Relaxed surfaces of MnAs2O6 (P-31m)

Miller indices refer to the conventional cell with roughly a = 4.8 Å, c = 4.7 Å. A slab's termination, or an adsorbate's site, needn't be the most stable one. Unless it was free, the lattice is the bulk crystal's, which may come from another functional.

A (10-12) slab with O2H added as an adsorbate (32 As, 1 H, 16 Mn and 98 O atoms, net moment 1 μB), relaxed in r2SCAN with the first 44 atoms held:
147
Lattice="9.5593 0 0 0 19.2366 0 0 0 22.1831" pbc="T T F"
O 3.98 2.846 5.833
O 3.983 7.663 5.833
O 3.974 12.466 5.839
O 3.981 17.282 5.835
O 1.021 2.033 6.026
O 1.023 6.845 6.023
O 1.013 11.651 6.038
O 1.021 16.467 6.026
O 5.665 0.875 6.492
O 5.665 5.686 6.492
O 5.66 10.494 6.496
O 5.661 15.303 6.494
As 2.404 2.734 6.648
As 2.406 7.547 6.646
As 2.404 17.167 6.649
As 2.398 12.353 6.655
Mn 8.74 2.376 6.921
O 6.647 3.263 6.946
Mn 8.744 7.191 6.922
O 6.647 8.073 6.95
Mn 8.73 12.003 6.925
O 6.643 12.881 6.949
Mn 8.738 16.804 6.923
O 6.646 17.688 6.95
As 5.019 2.342 7.288
O 2.007 4.213 7.252
As 5.019 7.153 7.288
O 2.004 9.022 7.254
As 5.013 11.96 7.293
O 2.002 13.832 7.258
As 5.016 16.769 7.289
O 2.005 18.644 7.255
O 8.055 0.587 7.77
O 8.054 5.4 7.769
O 8.052 10.209 7.772
O 8.052 15.015 7.771
O 3.286 1.78 7.863
As 6.269 4.78 7.928
O 3.287 6.589 7.858
As 6.267 9.59 7.932
O 3.282 11.397 7.868
As 6.265 14.397 7.931
O 3.285 16.206 7.859
As 6.269 19.206 7.93
O 4.733 3.876 8.279
O 4.731 8.685 8.282
O 4.73 13.494 8.283
O 4.733 18.303 8.28
O 9.33 3.283 8.696
O 9.331 8.087 8.706
O 9.33 12.897 8.708
O 9.323 17.71 8.731
O 5.674 1.489 8.797
O 5.673 6.298 8.799
O 5.672 11.108 8.802
O 5.671 15.915 8.797
Mn 2.783 0.014 9.013
Mn 2.787 4.838 9.013
Mn 2.78 9.636 9.023
Mn 2.774 14.448 9.019
O 0.691 0.915 9.263
O 0.695 5.721 9.276
O 0.695 10.527 9.281
O 0.688 15.344 9.282
As 8.659 0.015 9.442
As 8.66 4.821 9.426
As 8.66 9.626 9.43
As 8.661 14.441 9.433
O 6.978 4.157 9.512
O 6.977 8.964 9.515
O 6.978 13.778 9.517
O 6.98 18.585 9.522
O 1.955 3.068 10.148
O 1.96 17.473 10.149
As 0.272 2.4 10.239
O 1.953 7.868 10.173
O 1.956 12.676 10.172
As 0.271 7.207 10.257
As 0.272 12.018 10.257
As 0.274 16.836 10.277
O 8.233 1.51 10.396
O 8.236 6.306 10.404
O 8.236 11.115 10.406
O 8.239 15.932 10.418
Mn 6.149 2.393 10.648
Mn 6.146 7.196 10.661
Mn 6.15 11.998 10.665
Mn 6.15 16.791 10.65
O 3.26 0.922 10.856
O 3.258 5.725 10.881
O 3.256 10.527 10.887
O 3.271 15.323 10.869
O 9.167 3.937 10.974
O 9.159 8.746 10.981
O 9.162 13.558 10.982
O 9.193 18.403 11.025
O 4.219 17.751 11.346
O 4.204 3.341 11.381
O 4.198 8.142 11.407
O 4.207 12.942 11.404
As 2.669 2.441 11.715
As 2.686 16.846 11.722
O 5.629 0.62 11.775
O 5.645 5.438 11.824
As 2.66 7.241 11.757
O 5.645 10.24 11.825
As 2.665 12.048 11.756
O 5.657 15.034 11.817
O 0.889 1.801 11.88
O 0.878 6.617 11.913
O 0.878 11.436 11.916
O 0.899 16.236 11.91
As 3.91 0.042 12.344
O 6.921 2.999 12.415
As 3.917 4.872 12.386
O 6.926 7.807 12.427
As 3.914 9.676 12.398
O 6.934 12.605 12.433
As 3.928 14.478 12.39
O 6.928 17.41 12.415
O 2.291 3.939 12.724
O 2.283 8.756 12.739
O 2.295 13.568 12.735
O 2.317 18.367 12.675
Mn 0.188 4.817 12.771
Mn 0.191 9.645 12.764
Mn 0.203 14.452 12.765
Mn 0.171 0.093 12.858
As 6.526 4.472 13.032
As 6.527 9.283 13.037
As 6.538 14.083 13.036
As 6.508 18.895 12.98
O 3.287 1.53 13.157
O 3.265 6.329 13.191
O 3.267 11.142 13.194
O 3.295 15.957 13.168
O 7.868 0.414 13.572
O 7.906 5.174 13.655
O 7.91 9.982 13.66
O 7.92 14.788 13.654
O 4.946 4.349 13.84
O 4.961 13.973 13.849
O 4.941 18.781 13.803
O 4.952 9.167 13.852
H 2.072 1.779 14.463
O 0.768 0.476 14.562
O 1.147 1.772 14.81

A (10-12) slab (32 As, 16 Mn and 96 O atoms), relaxed in r2SCAN with the first 44 atoms held:
144
Lattice="9.5593 0 0 0 19.2366 0 0 0 22.1831" pbc="T T F"
O 3.98 2.846 5.833
O 3.983 7.663 5.833
O 3.974 12.466 5.839
O 3.981 17.282 5.835
O 1.021 2.033 6.026
O 1.023 6.845 6.023
O 1.013 11.651 6.038
O 1.021 16.467 6.026
O 5.665 0.875 6.492
O 5.665 5.686 6.492
O 5.66 10.494 6.496
O 5.661 15.303 6.494
As 2.404 2.734 6.648
As 2.406 7.547 6.646
As 2.404 17.167 6.649
As 2.398 12.353 6.655
Mn 8.74 2.376 6.921
O 6.647 3.263 6.946
Mn 8.744 7.191 6.922
O 6.647 8.073 6.95
Mn 8.73 12.003 6.925
O 6.643 12.881 6.949
Mn 8.738 16.804 6.923
O 6.646 17.688 6.95
As 5.019 2.342 7.288
O 2.007 4.213 7.252
As 5.019 7.153 7.288
O 2.004 9.022 7.254
As 5.013 11.96 7.293
O 2.002 13.832 7.258
As 5.016 16.769 7.289
O 2.005 18.644 7.255
O 8.055 0.587 7.77
O 8.054 5.4 7.769
O 8.052 10.209 7.772
O 8.052 15.015 7.771
O 3.286 1.78 7.863
As 6.269 4.78 7.928
O 3.287 6.589 7.858
As 6.267 9.59 7.932
O 3.282 11.397 7.868
As 6.265 14.397 7.931
O 3.285 16.206 7.859
As 6.269 19.206 7.93
O 4.733 3.876 8.279
O 4.732 8.685 8.282
O 4.729 13.494 8.283
O 4.732 18.303 8.282
O 9.332 3.277 8.702
O 9.332 8.088 8.704
O 9.33 12.895 8.706
O 9.333 17.704 8.704
O 5.675 1.489 8.799
O 5.674 6.299 8.798
O 5.672 11.108 8.802
O 5.672 15.916 8.8
Mn 2.786 0.021 9.021
Mn 2.787 4.831 9.018
Mn 2.783 9.637 9.022
Mn 2.784 14.449 9.022
O 0.698 0.908 9.277
O 0.697 5.719 9.275
O 0.696 10.527 9.28
O 0.696 15.336 9.278
As 8.662 0.007 9.428
As 8.661 4.817 9.426
As 8.66 9.627 9.429
As 8.659 14.435 9.43
O 6.979 4.155 9.511
O 6.978 8.965 9.515
O 6.976 13.773 9.515
O 6.979 18.582 9.513
O 1.958 3.06 10.166
O 1.957 7.87 10.167
O 1.956 12.68 10.171
O 1.958 17.487 10.168
As 0.276 2.399 10.252
As 0.275 7.208 10.253
As 0.274 12.017 10.255
As 0.275 16.826 10.254
O 8.24 1.497 10.403
O 8.239 6.306 10.403
O 8.238 11.116 10.406
O 8.238 15.925 10.405
Mn 6.151 2.385 10.66
Mn 6.15 7.195 10.66
Mn 6.148 12.003 10.663
Mn 6.149 16.813 10.661
O 3.263 0.917 10.882
O 3.262 5.726 10.881
O 3.261 10.536 10.884
O 3.262 15.344 10.883
O 9.164 3.938 10.976
O 9.162 8.747 10.978
O 9.161 13.557 10.98
O 9.163 18.365 10.977
O 4.204 3.339 11.399
O 4.203 8.149 11.401
O 4.203 12.958 11.403
O 4.204 17.767 11.402
O 5.651 0.628 11.821
As 2.668 2.436 11.751
O 5.65 5.438 11.82
As 2.667 7.245 11.751
O 5.649 10.246 11.823
As 2.667 12.054 11.754
O 5.65 15.055 11.823
As 2.668 16.864 11.753
O 0.883 1.818 11.91
O 0.883 6.626 11.91
O 0.881 11.436 11.914
O 0.883 16.245 11.912
As 3.919 0.065 12.393
O 6.931 3.003 12.424
As 3.918 4.873 12.391
O 6.929 7.81 12.427
As 3.917 9.682 12.394
O 6.929 12.619 12.429
As 3.918 14.492 12.394
O 6.929 17.429 12.427
O 2.29 3.953 12.732
O 2.288 8.762 12.733
O 2.289 13.572 12.735
O 2.289 18.381 12.733
Mn 0.197 0.028 12.758
Mn 0.195 4.836 12.757
Mn 0.195 9.645 12.76
Mn 0.195 14.454 12.759
As 6.532 4.48 13.031
As 6.531 9.287 13.034
As 6.531 14.097 13.035
As 6.532 18.906 13.033
O 3.273 1.531 13.189
O 3.272 6.339 13.188
O 3.272 11.148 13.191
O 3.272 15.958 13.19
O 7.916 0.37 13.653
O 7.915 5.18 13.653
O 7.914 9.987 13.656
O 7.915 14.797 13.656
O 4.956 4.365 13.846
O 4.955 9.173 13.849
O 4.955 13.983 13.85
O 4.957 18.793 13.848
